Relaxed structures from a DFT study of N on O's site in amorphous In-Ga-Zn oxide (In:Ga:Zn = 3:2:1)

They can include metastable forms and reference structures, such as a clean host or a free molecule. Learned potentials proposed many of the starting structures, and made any amorphous part.

A periodic cell (Ga24In36NO101Zn12, charge -1), relaxed in HSE06:
174
Lattice="12.9878 0 0 0 12.9878 0 0 0 12.9878" pbc="T T T"
O 0.68 11.872 0.092
In 0.288 4.504 0.274
O 10.743 11.548 0.294
Ga 10.486 0.433 0.395
O 9.008 9.419 0.419
O 0.732 2.533 0.821
O 12.358 9.459 0.782
In 7.491 1.415 0.939
O 2.891 5.755 0.949
In 2.654 11.89 0.882
Ga 0.485 8.071 0.982
Ga 4.261 4.468 1.063
O 5.573 0.661 1.232
O 7.422 3.56 1.422
O 5.626 5.633 1.43
O 10.557 6.814 1.38
O 6.607 8.163 1.384
Ga 12.415 11.29 1.445
O 0.122 6.288 1.514
O 11.592 4.088 1.627
In 8.65 7.645 1.619
In 5.964 10.197 1.638
O 9.427 1.36 1.722
Zn 9.397 10.78 1.758
O 11.793 0.222 1.943
O 3.972 10.802 2.025
O 7.62 11.351 2.194
In 2.164 2.464 2.317
In 12.056 2.25 2.378
O 1.606 8.317 2.408
O 4.064 3.279 2.502
Ga 11.538 5.716 2.469
O 2.852 0.454 2.643
In 1.994 6.319 2.83
O 10.967 10.737 2.838
O 0.872 11.036 2.765
In 5.637 7.133 3.028
O 1.474 4.343 3.121
Ga 7.35 4.43 3.053
O 7.671 6.26 3.15
In 4.896 0.701 3.171
O 8.97 8.435 3.511
Zn 9.036 1.729 3.599
O 5.375 9.248 3.615
O 0.673 1.782 3.668
Zn 10.92 12.487 3.67
O 6.94 1.218 3.809
Ga 0.893 9.388 3.825
O 3.884 6.373 3.884
Ga 3.882 10.492 3.87
O 8.677 3.59 4.02
O 12.365 8.176 4.028
In 1.35 12.729 4.008
In 7.455 12.062 4.136
Zn 4.136 4.37 4.164
O 11.123 5.518 4.248
O 5.362 11.857 4.229
O 11.038 2.449 4.287
In 10.672 9.243 4.304
O 6.061 4.26 4.404
O 9.27 0.001 4.529
O 2.684 9.171 4.619
Ga 8.296 7.194 4.798
Ga 10.2 4.019 4.926
O 12.417 12.693 4.872
Zn 1.191 4.397 5.026
O 2.928 11.713 5.016
O 1.246 6.382 5.067
O 4.58 1.384 5.178
O 6.455 7.552 5.292
Zn 12.312 6.791 5.413
Ga 6.142 9.386 5.355
O 7.64 10.404 5.414
In 6.52 2.443 5.538
O 0.348 10.213 5.492
O 2.975 3.722 5.631
In 12.468 1.706 5.677
In 2.951 7.376 5.734
O 10.551 10.713 5.728
O 1.512 0.925 6.006
Ga 3.05 1.919 5.977
O 8.182 5.686 5.956
O 9.485 7.991 6.066
Zn 4.615 12.221 6.201
O 0.044 3.637 6.346
Ga 12.111 11.468 6.264
Zn 9.259 0.29 6.488
In 6.163 5.67 6.518
O 4.945 10.125 6.51
O 8.256 1.969 6.606
In 2.052 10.521 6.588
O 10.288 3.854 6.791
O 4.119 6.075 6.802
O 11.152 0.527 6.941
In 9.051 9.853 6.948
O 5.674 3.641 7.063
O 11.528 6.294 7.146
O 2.552 8.676 7.373
O 5.817 0.053 7.514
Ga 11.895 4.53 7.467
In 9.41 6.23 7.538
In 3.657 4.22 7.7
O 3.225 1.921 7.833
O 0.233 11.633 7.753
O 8.779 11.86 7.771
O 3.067 11.899 7.868
In 1.596 0.396 8.084
Ga 8.871 2.934 8.072
Zn 4.35 9.534 8.217
O 7.422 9.532 8.377
O 10.612 9.925 8.434
O 0.001 1.72 8.459
In 6.746 11.571 8.616
Ga 11.276 0.933 8.734
O 8.496 4.644 8.665
O 6.083 6.131 8.681
In 5.159 1.62 8.794
O 2 4.428 8.935
O 7.135 2.33 9.219
O 9.37 7.462 9.211
Zn 1.799 8.396 9.175
Ga 0.72 3.173 9.304
O 12.19 4.291 9.303
N 9.948 2.04 9.437
O 0.171 7.41 9.405
Ga 9.713 11.328 9.375
O 4.612 3.6 9.572
In 11.341 8.351 9.565
In 6.647 4.344 9.684
O 3.866 8.367 9.7
O 5.047 10.771 9.665
Ga 12.958 11.332 9.653
O 11.258 12.338 9.699
Ga 8.032 8.564 9.826
O 1.625 10.249 9.791
Ga 5.026 6.977 9.868
In 3.185 11.857 10.142
O 8.006 12.252 10.188
O 1.157 12.796 10.183
O 4.37 0.585 10.409
Zn 0.056 5.833 10.427
O 9.112 9.954 10.712
In 8.234 1.371 10.762
O 6.504 7.991 10.808
O 12.247 10.014 10.804
In 3.002 4.1 10.912
O 1.256 2.708 10.979
In 10.846 3.142 11.046
O 3.938 6.02 11.032
In 4.779 9.578 11.436
O 10.951 7.66 11.571
O 6.531 5.01 11.66
O 1.417 5.402 11.748
Zn 1.227 9.97 11.758
O 8.973 3.216 11.881
O 11.567 4.95 11.902
O 3.139 10.804 12.016
In 0.786 0.959 12.118
O 6.642 1.895 12.055
In 8.044 11.203 12.084
O 11.6 1.468 12.223
In 10.837 9.612 12.332
In 4.658 1.384 12.364
Ga 2.866 6.856 12.39
O 1.494 8.12 12.425
O 8.741 0.142 12.547
O 3.934 3.367 12.636
Ga 10.392 6.256 12.569
O 6.173 10.637 12.603
In 6.144 6.831 12.697
O 4.385 7.984 12.713
O 2.769 0.668 12.82
Ga 7.83 4.311 12.763
O 8.545 6.096 12.938

A periodic cell (Ga24In36O102Zn12), relaxed in r2SCAN:
174
Lattice="12.9878 0 0 0 12.9878 0 0 0 12.9878" pbc="T T T"
O 0.632 11.849 0.1
In 0.316 4.451 0.212
O 10.619 11.482 0.309
O 8.965 9.353 0.39
Ga 10.367 0.34 0.513
O 0.689 2.466 0.828
O 12.341 9.448 0.767
In 2.646 11.925 0.849
O 2.906 5.773 0.945
Ga 0.457 8.049 0.965
Ga 4.239 4.456 1.074
O 5.479 0.577 1.179
In 7.418 1.387 1.158
O 10.583 6.846 1.344
O 7.488 3.545 1.449
O 5.638 5.579 1.446
O 6.593 8.129 1.383
O 0.14 6.251 1.488
Ga 12.377 11.25 1.481
O 11.575 4.069 1.568
In 8.636 7.578 1.603
In 5.919 10.164 1.616
O 9.47 1.427 1.791
Zn 9.353 10.628 1.822
O 11.753 0.115 2.011
O 3.941 10.818 2.024
O 7.599 11.327 2.166
In 11.945 2.196 2.326
In 2.112 2.459 2.329
Ga 11.529 5.696 2.42
O 1.608 8.331 2.369
O 4.064 3.226 2.481
O 2.784 0.438 2.587
In 1.982 6.339 2.825
O 0.834 11.006 2.788
O 10.947 10.667 2.856
Ga 7.324 4.441 3.039
In 5.619 7.123 3.029
In 4.833 0.666 3.138
O 1.516 4.341 3.124
O 7.69 6.249 3.147
O 8.923 8.465 3.482
O 6.937 1.218 3.623
O 5.353 9.248 3.611
Zn 9.093 1.718 3.668
O 0.587 1.774 3.651
Zn 10.884 12.391 3.743
Ga 0.875 9.359 3.814
O 3.868 6.37 3.905
Ga 3.852 10.485 3.862
O 12.356 8.135 3.958
In 1.299 12.722 3.992
O 8.543 3.536 4.135
Zn 4.088 4.358 4.124
In 7.427 12.037 4.114
O 11.054 5.525 4.202
O 5.338 11.861 4.241
O 10.979 2.478 4.272
In 10.655 9.182 4.341
O 6.011 4.325 4.393
O 2.661 9.164 4.622
O 9.23 12.966 4.555
Ga 8.288 7.2 4.776
Ga 10.129 4.048 4.922
O 12.395 12.665 4.925
Zn 1.185 4.399 5.01
O 1.24 6.382 5.049
O 2.905 11.728 4.999
O 4.629 1.42 5.117
O 6.438 7.537 5.279
In 6.582 2.482 5.432
Zn 12.309 6.783 5.357
Ga 6.119 9.377 5.356
O 7.616 10.4 5.431
O 0.317 10.12 5.529
In 12.45 1.732 5.644
O 2.973 3.72 5.621
O 10.519 10.732 5.712
In 2.952 7.364 5.756
Ga 3.087 1.904 5.924
O 8.206 5.679 5.933
O 1.526 0.95 5.968
O 9.477 8.02 6.041
Zn 4.622 12.201 6.214
O 0.044 3.666 6.318
Ga 12.115 11.388 6.277
Zn 9.222 0.262 6.501
In 6.154 5.653 6.476
O 4.895 10.117 6.484
O 8.249 1.95 6.611
In 2.065 10.506 6.57
O 10.284 3.842 6.782
O 11.085 0.634 6.924
O 4.105 6.05 6.867
In 9.033 9.875 6.968
O 5.735 3.59 7.062
O 11.519 6.347 7.078
Ga 11.889 4.585 7.41
O 2.555 8.666 7.391
O 5.872 0.049 7.473
In 9.411 6.266 7.524
In 3.667 4.157 7.679
O 3.311 1.906 7.783
O 0.224 11.681 7.75
O 8.787 11.881 7.817
O 3.097 11.903 7.852
In 1.636 0.425 8.045
Ga 8.898 2.95 8.03
Zn 4.348 9.601 8.225
O 0.034 1.762 8.405
O 7.399 9.56 8.393
O 10.659 9.988 8.412
O 6.193 6.19 8.636
Ga 11.359 0.937 8.685
In 5.277 1.663 8.709
O 8.589 4.644 8.681
In 6.77 11.618 8.683
O 2.067 4.213 9.074
O 12.145 4.412 9.227
O 9.384 7.517 9.176
Zn 1.816 8.424 9.195
O 7.283 2.327 9.255
O 10.086 2.1 9.376
Ga 0.582 3.219 9.372
O 0.208 7.414 9.411
Ga 9.749 11.364 9.405
O 4.722 3.641 9.543
In 11.375 8.377 9.524
Ga 0.001 11.36 9.648
In 6.743 4.394 9.664
O 3.891 8.405 9.694
O 5.051 10.821 9.681
O 11.278 12.412 9.725
Ga 5.105 7.048 9.795
Ga 8.043 8.592 9.831
O 1.644 10.289 9.789
In 3.206 11.938 10.18
O 1.171 12.865 10.165
O 8.072 12.327 10.258
O 4.495 0.641 10.376
Zn 12.979 5.883 10.495
O 9.126 9.983 10.702
O 6.525 8.007 10.816
O 12.252 10.049 10.795
In 8.159 1.393 10.935
In 3.185 4.256 10.886
O 0.286 2.773 11.121
O 4.067 6.128 11.061
In 11.051 3.063 11.182
In 4.774 9.589 11.439
O 10.954 7.653 11.524
O 6.53 4.977 11.653
O 1.491 5.372 11.694
O 9.057 3.205 11.751
Zn 1.208 9.982 11.76
O 11.606 5.016 11.889
O 3.122 10.812 12.016
In 0.632 0.896 12.164
O 6.652 2.115 12.223
In 8.074 11.175 12.166
O 11.443 1.305 12.346
In 10.819 9.584 12.317
In 4.658 1.412 12.35
Ga 2.889 6.915 12.415
O 1.464 8.11 12.392
Ga 10.373 6.257 12.539
O 3.845 3.369 12.629
O 6.157 10.655 12.594
O 8.585 0.154 12.709
O 2.716 0.662 12.658
Ga 7.815 4.183 12.722
In 6.126 6.799 12.686
O 4.385 8.037 12.789
O 8.55 6.009 12.932
